Relaxed surfaces of Sc5Hf5Si6 (Amm2)

Miller indices refer to the conventional cell with roughly a = 5.7 Å, b = 13.7 Å, c = 7.9 Å. A slab's termination, or an adsorbate's site, needn't be the most stable one. Unless it was free, the lattice is the bulk crystal's, which may come from another functional.

A (101) slab (25 Hf, 25 Sc and 30 Si atoms), relaxed in r2SCAN with the first 22 atoms held:
80
Lattice="9.6959 0 0 0 13.6555 0 0 0 25.5244" pbc="T T F"
Sc 8.851 5.155 11.044
Sc 8.851 8.501 11.044
Si 3.884 6.828 11.13
Si 7.388 0 12.096
Sc 2.442 1.67 12.167
Sc 2.442 11.985 12.167
Si 6.802 4.126 12.518
Si 6.802 9.53 12.518
Sc 6.495 6.828 12.739
Hf 8.887 2.268 12.765
Hf 4.036 4.56 12.76
Hf 1.608 6.828 12.767
Hf 4.036 9.096 12.76
Hf 8.887 11.388 12.765
Si 1.282 4.144 13.001
Si 1.282 9.512 13.001
Sc 5.656 1.673 13.342
Sc 5.656 11.982 13.342
Si 0.689 0 13.428
Si 4.193 6.828 14.395
Sc 8.943 5.158 14.465
Sc 8.943 8.498 14.465
Si 4.435 0 7.748
Sc 8.866 1.717 7.795
Sc 8.866 11.939 7.795
Si 3.29 4.159 7.854
Si 3.29 9.497 7.854
Hf 5.391 2.473 8.15
Hf 5.391 11.183 8.15
Hf 0.633 4.612 8.154
Hf 0.633 9.044 8.154
Si 7.656 4.127 8.321
Sc 3.162 6.828 8.259
Si 7.656 9.528 8.321
Hf 8.05 6.828 8.469
Si 6.839 0 8.62
Sc 2.443 1.681 8.8
Sc 2.443 11.974 8.8
Si 0.831 6.828 9.755
Sc 5.61 5.109 9.883
Sc 5.61 8.546 9.883
Si 0.286 2.687 10.165
Si 0.286 10.969 10.165
Hf 7.225 2.198 10.402
Hf 7.225 11.457 10.402
Sc 0.016 0 10.468
Hf 4.803 0 10.544
Hf 2.342 4.566 10.489
Hf 2.342 9.089 10.489
Si 4.474 2.681 10.726
Si 4.474 10.974 10.726
Si 3.624 2.707 14.814
Si 3.624 10.948 14.814
Sc 3.329 0 15.004
Hf 8.053 0 15.002
Hf 5.746 4.608 15.036
Hf 5.746 9.048 15.036
Hf 0.849 2.201 15.112
Hf 0.849 11.454 15.112
Si 7.777 2.669 15.321
Si 7.777 10.987 15.321
Sc 2.487 5.119 15.64
Sc 2.487 8.537 15.64
Si 7.305 6.828 15.857
Sc 5.671 1.695 16.747
Sc 5.671 11.96 16.747
Si 1.245 0 16.919
Hf 4.905 6.828 17.111
Si 0.43 4.082 17.198
Sc 0.142 6.828 17.163
Si 0.43 9.573 17.198
Hf 2.689 2.451 17.384
Hf 7.436 4.542 17.357
Hf 7.436 9.114 17.357
Hf 2.689 11.205 17.384
Si 4.753 4.202 17.642
Si 4.753 9.454 17.642
Sc 8.883 1.678 17.685
Sc 8.883 11.978 17.685
Si 3.685 0 17.806

A (231) slab (25 Hf, 25 Sc and 30 Si atoms), relaxed in r2SCAN with the first 29 atoms held:
80
Lattice="9.7039 0 0 0.016 13.6384 0 0 0 26.4112" pbc="T T F"
Si 7.57 1.031 11.189
Si 7.59 9.286 11.182
Hf 4.814 0.616 11.429
Hf 9.654 2.881 11.433
Hf 9.671 7.435 11.425
Hf 4.814 9.7 11.437
Sc 7.287 11.964 11.402
Sc 2.367 11.968 11.45
Si 2.051 1.029 11.668
Si 2.055 9.284 11.672
Hf 6.433 3.459 12.008
Sc 6.429 6.812 12.014
Si 1.457 5.15 12.098
Sc 9.701 0.007 13.144
Sc 0.013 10.295 13.141
Si 4.967 11.965 13.068
Si 4.382 2.465 13.481
Si 4.378 7.848 13.488
Hf 6.463 0.614 13.724
Hf 1.606 2.879 13.736
Sc 4.079 5.143 13.701
Sc 8.863 5.147 13.75
Hf 1.622 7.433 13.728
Hf 6.462 9.698 13.732
Si 8.551 2.463 13.972
Si 8.563 7.847 13.967
Hf 3.241 10.276 14.307
Sc 3.237 13.63 14.313
Si 7.969 11.967 14.398
Si 8.024 5.162 8.015
Si 1.882 11.963 8.693
Sc 6.47 0.018 8.772
Sc 6.559 10.301 8.787
Si 1.027 2.441 8.932
Si 1.005 7.897 8.931
Hf 8.015 2.781 9.039
Hf 3.056 0.703 9.066
Sc 0.806 5.164 9.137
Hf 7.987 7.537 9.051
Hf 3.056 9.593 9.07
Sc 5.591 5.146 9.191
Si 5.29 7.919 9.33
Si 5.313 2.404 9.392
Si 4.573 11.96 9.705
Hf 0.051 10.292 9.836
Sc 0.017 13.615 9.767
Si 8.092 5.137 10.548
Sc 3.221 3.433 10.847
Sc 3.2 6.881 10.822
Si 1.708 5.145 15.373
Sc 6.515 3.455 15.479
Sc 6.501 6.842 15.472
Si 1.217 1.027 15.819
Si 1.218 9.281 15.797
Hf 8.131 0.587 16.044
Hf 3.32 2.965 16
Hf 3.313 7.339 16.013
Sc 0.871 11.965 15.999
Sc 5.652 11.964 15.996
Hf 8.104 9.707 16.062
Si 5.299 9.292 16.212
Si 5.337 1.015 16.264
Hf 0.036 3.388 16.618
Sc 0.063 6.875 16.658
Si 4.883 5.143 16.973
Sc 3.25 0.033 17.669
Sc 3.268 10.268 17.67
Si 8.276 11.964 17.727
Sc 7.471 5.13 18.136
Si 7.699 2.387 18.156
Sc 2.358 5.147 18.199
Si 7.726 7.923 18.225
Hf 0.166 0.584 18.319
Hf 5 7.535 18.347
Hf 0.199 9.695 18.302
Hf 4.954 2.781 18.361
Si 2.164 2.432 18.468
Hf 6.4 10.25 18.549
Si 2.248 7.876 18.554
Sc 6.386 0.012 18.699

A (053) slab (30 Hf, 30 Sc and 36 Si atoms), relaxed in r2SCAN with the first 42 atoms held:
96
Lattice="5.6622 0 0 0 28.4034 0 0 0 28.5661" pbc="T T F"
Si 0 24.92 11.73
Sc 2.831 13.423 12.028
Sc 0 27.605 12.109
Si 2.831 16.123 12.428
Sc 0 4.438 12.536
Hf 2.831 25.716 12.558
Hf 1.418 22.712 12.705
Hf 4.244 22.712 12.705
Si 2.831 3.305 12.815
Si 2.831 20.279 12.88
Si 0 1.692 13.217
Si 0 13.095 13.176
Hf 1.418 10.683 13.347
Hf 4.244 10.683 13.347
Sc 2.831 0.531 13.498
Sc 0 7.656 13.47
Si 0 17.27 13.622
Sc 2.831 5.773 13.92
Sc 0 19.955 14.001
Si 2.831 8.473 14.32
Sc 0 25.192 14.428
Hf 2.831 18.066 14.45
Hf 1.418 15.062 14.597
Hf 4.244 15.062 14.597
Si 2.831 24.058 14.707
Si 2.831 12.629 14.772
Si 0 5.445 15.068
Si 0 22.445 15.109
Hf 1.418 3.032 15.239
Hf 4.244 3.032 15.239
Sc 0 0.006 15.362
Sc 2.831 21.285 15.39
Si 0 9.62 15.514
Sc 2.831 26.526 15.812
Sc 0 12.304 15.893
Si 2.831 0.823 16.213
Hf 2.831 10.415 16.342
Sc 0 17.541 16.32
Hf 1.418 7.412 16.489
Hf 4.244 7.412 16.489
Si 2.831 16.408 16.599
Si 2.831 4.979 16.664
Si 0 7.681 7.405
Hf 1.386 5.41 7.793
Hf 4.277 5.41 7.793
Sc 0 2.399 7.899
Sc 2.831 0.29 8.432
Si 2.831 3.025 8.462
Hf 1.384 9.388 8.944
Hf 4.278 9.388 8.944
Si 0 0.004 9.17
Si 2.831 7.138 9.282
Hf 1.418 26.036 9.641
Hf 4.244 26.036 9.641
Sc 0 23.097 9.796
Si 0 4.201 9.887
Sc 0 6.827 10.306
Sc 2.831 21.016 10.314
Si 2.831 23.721 10.409
Hf 1.42 1.943 10.75
Hf 4.242 1.943 10.75
Hf 2.831 4.906 10.665
Sc 0 11.901 10.673
Si 2.831 11.022 10.796
Si 2.831 27.94 11.042
Si 0 20.745 11.127
Si 0 9.284 11.353
Hf 1.422 18.358 11.514
Hf 4.24 18.358 11.514
Sc 0 15.43 11.65
Sc 2.831 8.205 11.659
Si 0 14.742 16.908
Si 0 26.221 16.93
Hf 1.421 23.823 17.151
Hf 4.242 23.823 17.151
Sc 2.831 13.783 17.251
Sc 0 20.866 17.404
Si 0 2.027 17.453
Sc 2.831 18.882 17.573
Sc 0 4.698 17.738
Si 2.831 21.542 17.995
Hf 2.831 2.734 18.152
Sc 0 9.724 18.254
Si 2.831 8.845 18.419
Hf 1.418 28.154 18.373
Hf 4.244 28.154 18.373
Si 2.831 25.726 18.719
Si 0 7.079 18.832
Sc 2.831 6.24 19.115
Si 0 22.854 19.367
Sc 0 25.465 19.611
Hf 2.831 23.32 19.847
Sc 0 2.033 20.171
Si 2.831 1.269 20.288
Si 0 27.811 20.752
Sc 2.831 27.152 21.046

A (071) slab (30 Hf, 30 Sc and 36 Si atoms), relaxed in r2SCAN with the first 41 atoms held:
96
Lattice="5.6622 0 0 0 28.3815 0 0 0 28.2911" pbc="T T F"
Si 0 6.63 11.925
Si 0 18.039 11.969
Hf 1.418 9.051 12.078
Hf 4.244 9.051 12.078
Sc 0 12.067 12.213
Hf 2.831 19.154 12.245
Si 0 2.467 12.36
Sc 2.831 13.934 12.672
Sc 0 28.152 12.752
Si 2.831 11.257 13.053
Sc 2.831 1.636 13.217
Sc 0 22.927 13.18
Hf 1.418 4.68 13.356
Hf 4.244 4.68 13.356
Si 2.831 7.086 13.523
Si 2.831 24.072 13.464
Si 0 14.27 13.818
Si 0 25.679 13.863
Hf 1.418 16.691 13.971
Hf 4.244 16.691 13.971
Sc 0 19.707 14.106
Hf 2.831 26.793 14.139
Si 0 10.107 14.254
Sc 0 7.41 14.645
Sc 2.831 21.574 14.566
Si 2.831 18.897 14.947
Sc 0 2.185 15.074
Sc 2.831 9.276 15.111
Hf 1.418 12.32 15.249
Hf 4.244 12.32 15.249
Si 2.831 3.33 15.358
Si 2.831 14.726 15.417
Si 0 21.909 15.712
Si 0 4.937 15.756
Hf 1.418 24.331 15.865
Hf 4.244 24.331 15.865
Hf 2.831 6.051 16.032
Sc 0 27.347 16
Si 0 17.747 16.147
Sc 2.831 0.832 16.459
Sc 0 15.05 16.539
Sc 0 0.426 7.541
Si 2.831 0.96 7.778
Si 0 19.695 8.05
Si 0 2.933 8.289
Hf 1.379 21.975 8.4
Hf 4.284 21.975 8.4
Hf 2.831 3.491 8.451
Sc 0 24.969 8.495
Sc 2.831 27.022 8.999
Si 2.831 24.311 9.107
Sc 0 7.933 9.452
Hf 1.389 17.973 9.574
Hf 4.273 17.973 9.574
Si 2.831 8.695 9.714
Si 0 27.313 9.848
Si 2.831 20.246 9.872
Si 0 10.497 10.144
Hf 1.42 1.396 10.196
Hf 4.242 1.396 10.196
Sc 0 4.413 10.415
Hf 2.831 11.257 10.388
Si 0 23.148 10.503
Sc 2.831 6.324 10.839
Sc 0 20.513 10.936
Si 2.831 3.662 11.131
Sc 0 15.378 11.262
Sc 2.831 22.414 11.343
Hf 1.41 25.405 11.401
Hf 4.252 25.405 11.401
Si 2.831 16.414 11.479
Si 2.831 27.81 11.653
Si 2.831 26.576 16.785
Sc 2.831 17.003 16.925
Sc 0 9.951 17.051
Hf 1.411 19.978 17.072
Hf 4.251 19.978 17.072
Si 2.831 10.882 17.194
Si 0 1.139 17.529
Si 2.831 22.356 17.475
Si 0 12.68 17.631
Hf 1.409 3.524 17.799
Hf 4.253 3.524 17.799
Hf 2.831 13.409 17.771
Sc 0 6.513 18.033
Sc 2.831 8.414 18.23
Si 0 25.323 18.181
Sc 0 22.635 18.271
Si 2.831 5.782 18.612
Sc 2.831 24.728 18.743
Hf 1.421 27.636 18.936
Hf 4.241 27.636 18.936
Si 2.831 1.606 19.433
Si 0 4.45 20.015
Sc 0 1.834 20.186
Sc 2.831 4.1 20.561

A (151) slab (25 Hf, 25 Sc and 30 Si atoms), relaxed in r2SCAN with the first 24 atoms held:
80
Lattice="9.6959 0 0 3.4186 13.3664 0 0 0 26.0593" pbc="T T F"
Hf 2.577 8.234 11.079
Sc 7.346 2.308 11.242
Hf 4.115 3.108 11.459
Si 5.727 11.939 11.516
Si 12.426 10.794 12.196
Hf 10.616 6.254 12.255
Sc 7.366 7.074 12.464
Hf 2.465 1.136 12.631
Si 9.395 1.566 12.88
Si 6.2 4.269 12.93
Hf 5.005 9.387 13.032
Sc 9.814 9.411 13.018
Sc 10.672 12.732 12.987
Si 5.219 1.142 13.111
Sc 4.152 6.062 13.061
Si 2.024 3.863 13.192
Hf 8.966 4.282 13.427
Sc 7.458 11.723 13.59
Hf 4.227 12.523 13.807
Si 2.42 7.988 13.864
Si 9.119 6.843 14.544
Hf 7.31 2.303 14.603
Sc 4.059 3.122 14.811
Hf 12.273 10.551 14.978
Si 5.837 5.178 7.719
Hf 4.165 1.033 7.845
Sc 0.851 1.484 7.828
Hf 8.867 9.449 7.975
Si 3.3 12.316 8.247
Sc 3.316 3.906 8.303
Si 6.189 9.304 8.305
Si 8.745 12.052 8.345
Hf 8.108 3.916 8.426
Sc 4.164 7.264 8.383
Sc 7.388 0.603 8.475
Si 11.476 8.864 8.566
Hf 6.021 12.089 8.692
Sc 10.515 6.218 8.887
Si 5.696 2.778 9.124
Hf 7.486 7.028 9.055
Hf 4.144 10.243 9.798
Si 2.558 1.342 9.913
Sc 10.698 11.073 10.037
Hf 5.754 5.202 10.42
Si 9.611 8.341 10.429
Si 2.929 5.476 10.474
Sc 0.868 3.317 10.64
Sc 0.039 0.011 10.703
Hf 8.297 13.319 10.73
Si 8.532 5.081 10.762
Si 5.396 7.934 10.781
Sc 7.469 10.002 10.755
Si 2.885 0.314 15.317
Hf 1.654 5.437 15.345
Sc 6.516 5.502 15.309
Sc 7.37 8.804 15.283
Si 9.441 10.862 15.291
Sc 0.857 2.118 15.407
Hf 5.674 0.207 15.632
Si 5.25 10.453 15.589
Si 11.912 13.312 15.567
Sc 4.128 7.741 15.999
Si 8.846 4.073 16.138
Hf 10.695 8.54 16.266
Si 5.705 2.627 16.942
Hf 7.393 11.762 17.06
Sc 4.281 12.545 17.16
Hf 8.794 6.7 17.345
Sc 3.987 4.859 17.516
Si 3.345 9.903 17.497
Sc 3.273 1.488 17.717
Hf 8.116 1.561 17.671
Si 6.076 6.732 17.719
Sc 10.718 11.519 17.676
Si 1.828 6.465 17.832
Si 8.654 9.478 17.774
Hf 5.975 9.341 18.061
Hf 7.24 4.361 18.227
Si 5.721 0.286 18.313
Sc 10.461 3.983 18.25

A (012) slab (30 Hf, 30 Sc and 36 Si atoms), relaxed in r2SCAN with the first 42 atoms held:
96
Lattice="5.6622 0 0 0 28.4226 0 0 0 28.5574" pbc="T T F"
Si 2.831 9.266 11.727
Sc 0 20.774 12.039
Hf 2.831 6.576 12.085
Si 0 18.073 12.423
Sc 2.831 1.336 12.525
Sc 0 8.457 12.568
Hf 1.418 11.501 12.706
Hf 4.244 11.501 12.706
Si 0 2.493 12.817
Si 0 13.909 12.872
Si 2.831 4.108 13.213
Si 2.831 21.101 13.172
Hf 1.418 23.51 13.34
Hf 4.244 23.51 13.34
Sc 0 5.241 13.494
Sc 2.831 26.549 13.45
Si 2.831 16.917 13.617
Sc 0 0.002 13.929
Hf 2.831 14.227 13.975
Si 0 25.724 14.313
Sc 2.831 8.986 14.416
Sc 0 16.107 14.458
Hf 1.418 19.151 14.596
Hf 4.244 19.151 14.596
Si 0 10.144 14.708
Si 0 21.559 14.763
Si 2.831 0.329 15.063
Si 2.831 11.759 15.104
Hf 1.418 2.738 15.231
Hf 4.244 2.738 15.231
Sc 2.831 5.777 15.341
Sc 0 12.892 15.385
Si 2.831 24.567 15.508
Sc 0 7.653 15.82
Hf 2.831 21.877 15.866
Si 0 4.952 16.204
Sc 2.831 16.637 16.307
Sc 0 23.758 16.349
Hf 1.418 26.802 16.487
Hf 4.244 26.802 16.487
Si 0 17.795 16.599
Si 0 0.787 16.653
Si 2.831 26.562 7.439
Hf 1.456 0.417 7.803
Hf 4.206 0.417 7.803
Sc 2.831 3.406 7.909
Si 0 2.804 8.414
Sc 0 5.521 8.425
Hf 1.451 24.837 8.958
Hf 4.212 24.837 8.958
Si 2.831 5.796 9.218
Si 0 27.091 9.265
Hf 1.417 8.179 9.638
Hf 4.245 8.179 9.638
Sc 2.831 11.105 9.804
Si 2.831 1.599 9.896
Sc 0 13.188 10.307
Hf 2.831 27.376 10.283
Si 0 10.495 10.368
Sc 0 0.875 10.684
Sc 2.831 22.303 10.67
Hf 1.421 3.868 10.753
Hf 4.242 3.868 10.753
Si 0 23.184 10.791
Si 0 6.26 11.036
Si 2.831 13.45 11.164
Si 2.831 24.923 11.363
Hf 1.414 15.849 11.511
Hf 4.249 15.849 11.511
Sc 2.831 18.765 11.647
Sc 0 25.98 11.646
Si 2.831 7.969 16.902
Si 2.831 19.47 16.933
Hf 1.417 10.363 17.13
Hf 4.245 10.363 17.13
Sc 0 20.4 17.257
Sc 2.831 13.354 17.369
Si 2.831 3.757 17.464
Sc 0 15.29 17.611
Hf 2.831 1.074 17.675
Si 0 12.623 17.998
Sc 0 3.026 18.185
Sc 2.831 24.513 18.26
Hf 1.418 6.061 18.362
Hf 4.244 6.061 18.362
Si 0 25.391 18.397
Si 0 8.492 18.705
Si 2.831 27.167 18.859
Sc 0 27.974 19.111
Si 2.831 11.358 19.341
Hf 2.831 8.741 19.505
Sc 0 10.888 19.969
Sc 2.831 3.826 20.192
Si 0 4.584 20.272
Si 2.831 6.457 20.776
Sc 0 7.096 21.034
